Relaxed structures: amorphous Sb16Te58S26

A learned potential made each cell by melting and quenching, and DFT then relaxed it at 0 K.

A cell of the glass, with its volume free (26 S, 16 Sb and 58 Te atoms), relaxed in r2SCAN+rVV10:
100
Lattice="14.9055 0 0 0 14.9055 0 0 0 14.9055" pbc="T T T"
Te 6.193 4.019 0.116
Te 2.313 13.582 0.304
Sb 11.79 1.9 0.462
Te 8.719 10.963 0.586
Sb 8.694 14.801 0.627
Te 3.34 2.491 0.741
Te 11.037 7.378 0.889
Te 13.97 12.807 1.146
Te 4.772 14.799 1.104
Te 14.263 6.058 1.381
S 10.381 3.747 1.745
Sb 11.248 10.096 1.685
Te 6.384 8.119 1.811
Sb 0.742 8.549 1.804
S 14.192 2.003 2.058
S 10.745 14.891 2.34
Te 6.657 5.424 2.441
Te 7.19 12.419 2.924
Te 13.904 14.887 3.105
Te 4.314 9.286 3.343
S 13.971 9.579 3.292
Te 2.459 2.245 3.447
S 6.203 1.185 3.658
Sb 11.51 4.579 3.718
S 9.898 9.612 3.747
Te 1.974 14.468 3.726
Te 2.565 5.778 3.834
Sb 9.522 1.52 3.931
Te 14.675 5.489 4.049
S 9.573 5.95 4.521
Te 9.544 11.851 4.706
Te 5.828 13.885 4.893
S 11.418 2.577 5.101
Te 0.769 9.706 5.2
Sb 5.418 2.769 5.356
Sb 11.187 7.558 5.521
Te 12.326 12.375 5.49
S 9.656 14.673 5.687
Te 5.256 8.948 5.901
Te 0.276 2.626 6.391
S 7.709 2.811 6.478
Te 3.099 6.254 6.554
S 4.257 1.111 6.749
Te 6.21 11.497 6.815
Te 13.365 10.287 6.883
S 9.565 8.589 7.029
Te 13.668 0.345 7.121
S 11.93 5.717 7.167
Sb 7.892 6.814 7.241
Te 1.17 13.673 7.19
Sb 7.906 0.52 7.377
Te 0.523 6.651 7.764
Te 2.703 9.551 7.779
Te 2.542 2.62 7.947
Te 3.851 12.131 8.207
Te 10.017 4.918 8.375
S 10.081 12.685 8.446
Te 5.669 4.402 8.628
S 6.712 8.117 8.967
S 9.531 1.162 9.117
Te 11.053 10.594 9.259
Te 0.57 10.046 9.594
Te 5.58 1.192 9.846
Te 0.866 12.848 9.793
Te 3.988 6.268 9.865
Te 12.997 7.619 9.872
S 13.442 3.467 9.962
Te 1.526 4.944 9.98
Sb 14.421 1.228 10.12
Te 6.576 13.513 10.288
Sb 9.438 14.008 10.45
Te 7.475 4.693 10.843
Te 10.962 6.068 10.849
Sb 8.106 8.624 11.007
S 12.36 0.453 11.168
S 7.885 11.022 11.358
Te 12.331 11.795 11.45
Sb 11.586 2.913 11.555
S 4.166 11.371 11.701
Te 6.823 2.14 12.164
Te 2.877 3.255 12.235
Te 2.057 8.019 12.196
S 6.095 8.262 12.443
Te 2.542 14.372 12.572
Te 13.927 8.384 12.778
Te 0.576 1.423 13.028
Te 11.471 9.818 13.144
Sb 5.996 10.646 13.168
Sb 2.304 10.706 13.246
S 12.834 3.458 13.567
Te 6.108 14.375 13.605
Te 8.738 4.82 13.798
Te 13.254 14.265 13.777
S 9.749 1.427 13.899
Te 1.555 4.745 14.278
Te 8.606 7.518 14.334
S 9.677 12.862 14.334
Te 3.166 7.074 14.583
S 14.753 9.762 14.796
S 3.885 9.841 14.894

A cell of the glass, with its volume free (26 S, 16 Sb and 58 Te atoms), relaxed in r2SCAN+rVV10:
100
Lattice="14.8538 0 0 0 14.8538 0 0 0 14.8538" pbc="T T T"
S 7.722 8.652 0.141
Te 0.965 10.195 0.684
Te 13.862 12.129 0.666
Te 13.042 2.189 0.772
Te 0.506 0.705 0.863
S 14.057 5.894 0.876
Te 6.177 2.622 1.114
S 2.762 7.302 1.18
Te 10.357 13.285 1.234
S 4.485 10.042 1.614
Sb 5.128 6.746 1.652
Sb 13.23 8.021 1.681
Sb 1.926 5.037 1.782
S 10.816 7.298 1.946
Sb 7.408 10.406 1.946
S 5.039 13.86 2.005
Sb 10.699 4.828 2.051
S 4.339 4.499 2.36
Te 7.806 4.688 2.469
Te 10.21 10.882 2.53
Te 2.093 1.915 2.792
Te 2.822 13.843 2.84
Te 8.893 0.073 2.939
Te 2.648 10.736 3.153
Te 12.243 1.693 3.513
Te 6.927 13.102 3.929
S 13.224 10.77 4.053
Te 14.717 8.098 4.185
Te 14.263 3.763 4.253
Te 5.165 7.278 4.511
Te 14.306 14.331 4.559
Te 7.468 8.804 4.72
Te 1.507 5.911 4.766
Te 9.808 7.156 4.844
S 7.122 1.783 5.079
Sb 11.641 13.503 5.233
Te 0.46 11.694 5.327
Te 4.676 10.965 5.516
S 8.661 11.979 5.575
Sb 4.67 1.502 5.674
Te 12.57 5.453 5.738
Sb 11.725 10.031 5.924
Sb 7.117 4.079 6.062
S 4.623 3.885 6.201
Te 3.002 13.058 6.379
Te 10.549 3.712 6.686
S 11.071 0.481 6.808
S 1.978 1.471 7.019
S 13.429 8.618 7.03
Sb 14.375 1.871 7.154
S 12.294 12.113 7.173
Te 3.038 8.619 7.426
Te 9.762 6.267 7.538
Te 7.225 11.869 7.515
Sb 7.596 0.639 7.708
S 5.147 0.69 8.001
S 7.905 3.055 8.243
S 0.082 3.784 8.688
Sb 2.431 3.149 8.824
S 14.285 0.083 8.891
Te 10.063 9.197 9.011
Sb 11.911 14.492 8.995
Te 2.637 12.836 9.127
Te 1.297 7.079 9.21
Te 4.3 10.093 9.317
Te 12.822 8.994 9.382
Te 0.226 11.32 9.395
Te 6.332 5.856 9.545
Te 9.216 11.913 9.605
S 11.093 1.851 9.893
Te 6.656 8.504 9.987
Te 10.681 4.903 10.523
Te 8.142 0.073 10.6
S 2.241 1.603 10.764
Te 6.331 12.882 11.054
Sb 4.574 1.522 11.523
Te 2.291 8.126 11.508
Te 4.569 5.209 11.701
Te 13.422 5.587 11.672
Te 9.659 7.082 11.732
Te 11.559 12.351 11.821
Te 0.891 10.676 11.97
Te 11.608 1.569 12.232
S 4.476 13.994 12.261
Te 7.834 3.13 12.358
Te 14.006 2.878 12.51
S 4.77 10.167 12.949
Te 12.112 8.021 12.971
Sb 7.219 10.186 13.092
Te 14.074 13.344 13.108
S 5.779 6.295 13.443
Te 0.469 6.862 13.561
Te 2.194 4.219 13.725
Te 10.806 10.506 13.66
Te 8.303 5.383 13.946
Te 3.723 1.861 14.241
Te 8.18 1.368 14.473
S 10.656 4.44 14.535
Sb 4.458 11.88 14.766
S 6.992 12.143 14.753

A cell of the glass, with its volume free (26 S, 16 Sb and 58 Te atoms), relaxed in r2SCAN+rVV10:
100
Lattice="14.7854 0 0 0 14.7854 0 0 0 14.7854" pbc="T T T"
S 9.919 0.347 0.298
Sb 11.233 13.017 0.291
S 13.324 10.901 0.448
Sb 14.386 8.2 0.602
Te 3.684 10.508 0.564
S 1.429 12.839 0.63
Te 4.87 6.102 0.749
Sb 14.207 0.651 0.781
Te 0.507 5.536 1.08
S 11.317 5.869 1.262
S 12.572 2.515 1.362
Te 3.317 3.346 2.449
S 12.797 13.974 2.354
Te 4.991 1.041 2.519
Te 2.442 7.262 2.488
Te 11.998 7.948 2.466
Sb 14.382 11.946 2.46
Te 7.202 2.773 2.561
Te 8.453 7.418 2.645
Te 6.442 10.773 2.831
Te 7.483 13.423 2.911
Te 9.712 4.978 3.153
Te 5.829 6.824 3.274
Te 10.344 11.552 3.449
S 12.51 10.502 3.759
Te 0.89 0.782 4.02
S 10.381 1.727 4.169
Te 0.758 8.794 4.234
Te 3.218 13.09 4.203
Te 0.043 3.452 4.34
Te 4.502 10.769 4.906
Te 3.906 4.199 4.959
Te 13.596 6.95 4.979
S 8.112 4.621 5.308
Sb 8.344 1.997 5.483
Te 13.998 13.789 5.454
Te 7.831 8.489 5.601
Te 7.497 13.586 5.676
S 1.627 4.047 6.022
S 11.77 4.708 6.004
Sb 11.905 2.244 6.135
Te 9.995 11.847 6.214
Te 4.5 14.677 6.318
Te 3.147 7.709 6.499
S 9.911 7.729 6.482
Te 12.711 10.894 6.829
Sb 9.679 5.273 7.197
Te 2.024 10.294 7.163
Te 2.09 1.033 7.431
S 9.832 2.135 7.568
Te 14.646 6.159 7.65
Te 0.715 13.476 7.839
S 5.778 1.729 8.015
Te 6.448 9.541 7.973
Te 4.735 7.177 8.597
Te 11.04 14.177 8.58
Te 12.623 7.479 8.976
Te 13.385 2.862 9.149
Te 8.619 10.772 9.302
Te 7.683 13.446 9.322
S 7.413 4.721 9.431
Te 12.136 11.727 9.424
S 3.423 4.025 9.641
Te 4.922 13.035 9.691
Sb 4.172 1.487 9.798
Te 2.599 10.475 9.836
Sb 7.953 2.406 10.102
Te 11.283 5.295 10.291
Sb 1.765 6.616 10.414
Te 8.752 6.653 10.526
Te 12.245 0.843 10.656
Te 0.259 9.133 10.695
Sb 0.839 3.122 11.294
S 10.33 8.825 11.431
Sb 4.906 4.705 11.533
S 14.735 5.42 11.542
S 6.018 2.073 11.63
Te 1.48 14.589 11.799
Te 6.195 8.557 12.01
Te 9.858 3.052 12.201
Te 4.514 12.085 12.312
S 3.212 6.487 12.44
S 10.447 12.628 12.487
Sb 8.745 10.478 12.617
S 14.051 2.332 13.068
Sb 8.621 14.237 13.226
S 13.045 7.868 13.349
Te 2.999 3.628 13.454
Te 1.874 9.453 13.45
Sb 0.164 11.965 13.528
Te 8.073 4.745 13.565
Sb 10.603 7.536 13.593
S 13.051 14.116 13.766
Te 2.757 0.797 14.006
Te 5.282 13.948 14.193
Te 12.997 4.17 14.397
S 7.534 12.432 14.544
Te 6.785 2.54 14.581
Te 5.824 8.724 14.699
S 9.699 9.534 14.738

A cell of the glass, with its volume free (26 S, 16 Sb and 58 Te atoms), relaxed in r2SCAN+rVV10:
100
Lattice="14.8158 0 0 0 14.8158 0 0 0 14.8158" pbc="T T T"
Te 7.171 3.278 0.042
Te 6.746 0.554 0.101
Te 5.855 7.724 0.084
Te 0.745 5.7 0.171
S 10.564 1.72 0.412
Te 1.534 9.472 0.901
Te 3.743 1.076 1.418
Te 6.934 10.408 1.457
Sb 13.083 0.764 1.611
Te 9.098 14.65 1.58
Te 12.572 11.726 2.019
Te 0.755 12.261 2.005
Te 5.967 4.61 2.29
Te 10.962 8.547 2.326
Te 1.958 4.854 2.517
Te 1.367 2.026 2.638
Te 3.251 7.871 2.756
S 11.677 13.815 2.834
Te 8.92 6.697 2.918
Te 3.681 12.792 2.876
S 0.138 14.469 3.081
Te 7.431 12.761 3.222
S 13.036 5.495 3.378
Sb 11.025 3.967 3.467
Te 4.659 10.197 3.615
S 14.464 9.004 3.828
Te 7.359 2.774 3.895
S 12.341 1.97 4.319
Te 9.657 11.585 4.535
Te 5.099 6.672 4.749
Sb 13.894 11.246 4.653
Sb 12.389 7.993 4.787
Sb 14.617 4.344 4.971
Te 3.47 1.288 5.352
S 1.258 6.259 5.705
Te 9.26 6.575 5.709
Te 8.031 9.635 5.67
Te 3.203 13.297 5.724
S 10.253 4.262 5.76
S 11.915 10.269 5.912
Te 3.279 4.916 6.084
S 2.558 10.459 6.121
Te 6.614 3.659 6.418
S 9.492 0.604 6.483
S 12.614 13.944 6.648
Sb 11.824 1.454 6.716
Te 5.498 1.301 7.334
Te 1.159 2.41 7.449
Te 12.96 5.099 7.378
Sb 4.455 9.319 7.533
Sb 10.295 13.245 7.495
Te 14.319 7.536 7.642
Te 6.967 12.617 7.649
Te 0.674 10.855 7.659
Sb 0.97 13.968 7.898
S 2.81 7.631 8.291
Te 8.03 10.161 8.505
Te 11.829 8.425 8.696
Te 5.952 6.779 8.982
S 10.052 3.244 9.061
S 2.97 13.89 9.281
Sb 8.666 1.208 9.426
Te 12.743 11.455 9.449
Te 14.365 3.518 9.524
S 3.977 10.527 9.652
S 10.435 14.365 9.746
Sb 3.255 1.633 9.83
Te 8.564 6.746 9.823
S 3.719 4.385 10.131
Sb 1.996 9.13 10.07
Te 6.349 13.514 10.233
S 11.888 6.635 10.443
Te 14.053 13.896 10.408
Te 6.811 10.92 11.356
Sb 10.268 3.577 11.489
S 5.06 1.337 11.57
Te 1.013 1.905 11.684
Te 1.216 12.412 11.73
S 8.63 1.793 11.906
Sb 5.501 3.769 11.877
S 13.267 7.022 11.874
Te 5.383 7.394 11.858
S 12.225 2.093 11.964
Sb 2.039 4.709 11.956
S 2.988 7.535 11.974
Te 8.857 8.463 12.108
Te 11.891 11.249 12.077
Te 8.6 12.56 12.759
Te 14.362 10.535 13.061
Sb 11.178 0.295 13.316
S 3.801 4.221 13.603
Te 3.296 10.214 13.685
Te 13.844 3.762 14.036
Te 2.518 14.564 14.024
Te 12.238 7.623 14.055
Te 8.283 6.662 14.207
S 13.337 14.323 14.32
Te 4.452 12.567 14.582
Te 11.441 5.057 14.739
Te 9.344 10.707 14.657

A cell of the glass, with its volume free (26 S, 16 Sb and 58 Te atoms), relaxed in r2SCAN+rVV10:
100
Lattice="14.804 0 0 0 14.804 0 0 0 14.804" pbc="T T T"
Te 9.906 0.921 0.394
Te 10.165 8.919 0.447
S 14.175 9.934 0.395
Te 13.745 2.225 0.652
Te 1.711 2.471 0.713
S 3.091 9.024 0.848
S 4.985 13.17 0.864
S 11.581 7.201 1.313
Te 7.461 1.962 1.436
S 1.532 13.319 1.6
S 0.29 6.833 1.763
S 11.006 10.824 1.793
Sb 7.325 13.022 1.797
Te 7.136 10.049 1.953
Sb 13.492 8.644 2.409
Te 4.058 5.213 2.527
Te 9.534 4.235 2.796
Te 11.829 14.375 2.85
Sb 2.872 8.162 3.136
Sb 14.771 11.976 3.068
Sb 4.062 12.959 3.228
Sb 1.309 0.352 3.316
Te 7.88 6.335 3.429
Te 1.457 4.011 3.487
S 3.722 0.55 3.667
S 9.713 13.598 3.727
Te 13.378 3.374 3.766
S 0.929 9.824 3.796
Te 5.384 9.471 4.016
Sb 9.721 11.002 3.97
S 6.413 13.384 4.024
Te 10.013 7.84 4.378
S 6.09 3.087 4.728
S 9.824 3.035 4.856
S 1.085 13.187 4.905
Te 12.938 0.923 5.013
Sb 7.874 1.464 5.002
S 13.854 6.83 5.082
Te 12.338 10.861 5.244
Te 1.31 6.038 5.603
S 4.357 5.651 6.022
Te 12.336 5.293 6.17
Te 2.494 2.019 6.632
Te 7.573 11.275 6.72
Te 2.713 9.849 6.916
Te 9.477 8.425 7.036
Sb 5.643 3.764 7.081
Te 5.278 12.89 7.092
S 7.769 5.125 7.239
Te 9.446 13.273 7.504
S 7.91 1.531 7.558
Te 14.715 13.37 7.725
Te 11.634 11.657 7.801
S 5.935 8.299 7.983
Sb 9.723 3.182 8.08
Sb 3.861 6.985 8.133
Te 11.623 6.98 8.231
Te 2.445 14.57 8.194
Te 1.587 4.166 8.316
Te 0.332 9.35 8.257
Te 13.65 2.326 8.625
Te 11.277 0.855 9.032
Te 3.974 11.41 9.012
Sb 7.188 6.572 9.204
S 5.083 5.411 9.728
Te 0.714 7.15 10.078
Te 12.934 4.533 10.162
Te 7.665 10.863 10.297
S 9.179 3.838 10.442
Te 9.767 9.047 10.385
Te 14.156 13.218 10.419
S 4.687 0.825 10.463
Te 6.732 2.099 10.543
Te 2.053 2.837 10.832
Te 12.564 9.826 10.981
Te 0.881 10.859 11.053
S 10.854 12.946 11.162
Te 2.945 8.486 11.352
Te 5.021 13.168 11.465
Sb 10.983 2.614 11.738
Sb 8.528 13.541 11.684
Te 0.317 4.53 12.104
Te 12.633 7.302 12.289
Te 6.63 9.056 12.317
Te 2.587 14.08 12.565
Te 9.862 6.691 12.747
Te 5.501 3.353 12.792
S 9.103 1.178 12.912
Te 13.883 0.788 12.981
Te 4.446 10.616 12.993
Sb 11.092 11.633 13.245
S 1.724 11.971 13.232
S 8.693 12.368 13.804
Te 11.173 4.541 13.956
Te 7.276 5.127 14.1
Te 13.199 13.254 14.303
Te 5.42 7.177 14.549
Te 5.434 0.929 14.58
Sb 0.993 8.124 14.588
Te 3.198 5.14 14.718

A cell of the glass, with its volume free (26 S, 16 Sb and 58 Te atoms), relaxed in r2SCAN+rVV10:
100
Lattice="14.8046 0 0 0 14.8046 0 0 0 14.8046" pbc="T T T"
Te 10.285 12.753 0.31
Te 4.255 3.474 0.421
Te 6.846 4.642 0.409
Te 9.823 6.414 0.377
Te 13.933 14.587 0.557
S 7.853 0.896 1.102
Te 11.647 1.921 1.173
Te 1.232 8.709 1.421
Te 6.973 13.41 1.389
Te 4.302 14.411 1.784
Te 12.406 10.602 1.946
S 5.485 10.913 2.028
S 8.447 8.937 2.221
S 1.775 0.641 2.416
Te 13.46 7.572 2.403
Te 0.367 5.284 2.452
Te 11.039 5.73 2.769
Sb 6.048 8.64 2.975
Te 2.836 2.891 3.225
Te 6.898 5.196 3.238
Sb 3.267 11.444 3.184
Te 13.036 13.012 3.227
Sb 10.4 0.664 3.411
Te 4.214 5.611 3.73
Sb 6.929 1.922 3.863
Te 13.528 3.427 3.872
Te 10.102 8.912 4.063
S 3.113 9.117 4.089
S 9.268 2.727 4.203
Te 9.388 11.625 4.661
Te 1.048 14.008 4.798
S 12.355 1.055 4.923
S 7.491 14.479 4.871
Te 14.779 9.231 5.325
S 6.615 9.363 5.286
S 4.34 12.17 5.267
Te 1.027 3.069 5.642
Te 9.147 6.426 5.58
Te 11.798 12.36 5.73
Te 1.159 5.973 5.823
S 5.97 2.59 6.056
Te 3.167 0.625 6.203
Sb 4.302 9.863 6.183
Te 12.265 9.211 6.576
Te 3.748 6.497 6.765
S 0.201 12.828 6.915
Sb 6.551 0.326 7.053
Sb 11.294 0.901 7.282
Sb 8.779 3.56 7.252
Te 12.066 6.557 7.379
Te 1.163 10.661 7.424
Te 7.599 11.609 7.519
Te 7.334 7.219 7.557
S 11.19 3.297 7.674
S 13.673 0.778 7.989
S 8.385 1.391 8.367
Te 2.529 14.616 8.772
S 9.071 12.888 8.919
Te 5.152 3.692 9.018
S 1.75 4.205 9.02
Te 14.319 6.765 9.039
Te 2.773 7.93 9.136
Te 5.207 11.38 9.074
S 9.823 9.408 9.34
Te 8.469 5.424 9.472
Sb 13.228 13.826 9.693
Te 4.817 1.112 10.027
Sb 0.546 2.336 10.126
Te 5.259 8.749 10.112
S 11.124 0.159 10.358
Sb 10.056 11.4 10.705
S 13.159 3.448 10.811
Te 13.477 8.58 10.953
Te 2.187 11.803 11.045
Sb 10.351 7.677 11.076
Te 4.983 5.205 11.295
Sb 2.125 5.257 11.265
S 14.36 14.801 11.639
Te 9.289 3.227 11.705
S 7.855 11.215 11.821
Sb 12.328 1.537 12.052
Te 4.629 13.038 12.142
S 1.786 2.958 12.235
S 8.078 7.522 12.196
Te 7.487 14.265 12.193
Te 6.833 2.149 12.352
Te 2.001 9.437 12.455
S 10.838 9.399 12.914
Te 13.867 6.791 13.089
Te 11.505 5.243 13.263
Sb 8.458 9.524 13.562
Te 3.643 0.195 13.872
S 12.336 13.282 13.92
Sb 9.631 0.537 14.229
Te 4.021 10.065 14.396
Te 5.386 7.622 14.522
Te 14.549 10.325 14.53
Te 2.816 5.786 14.563
Te 0.485 4.027 14.725
Te 1.224 12.69 14.71
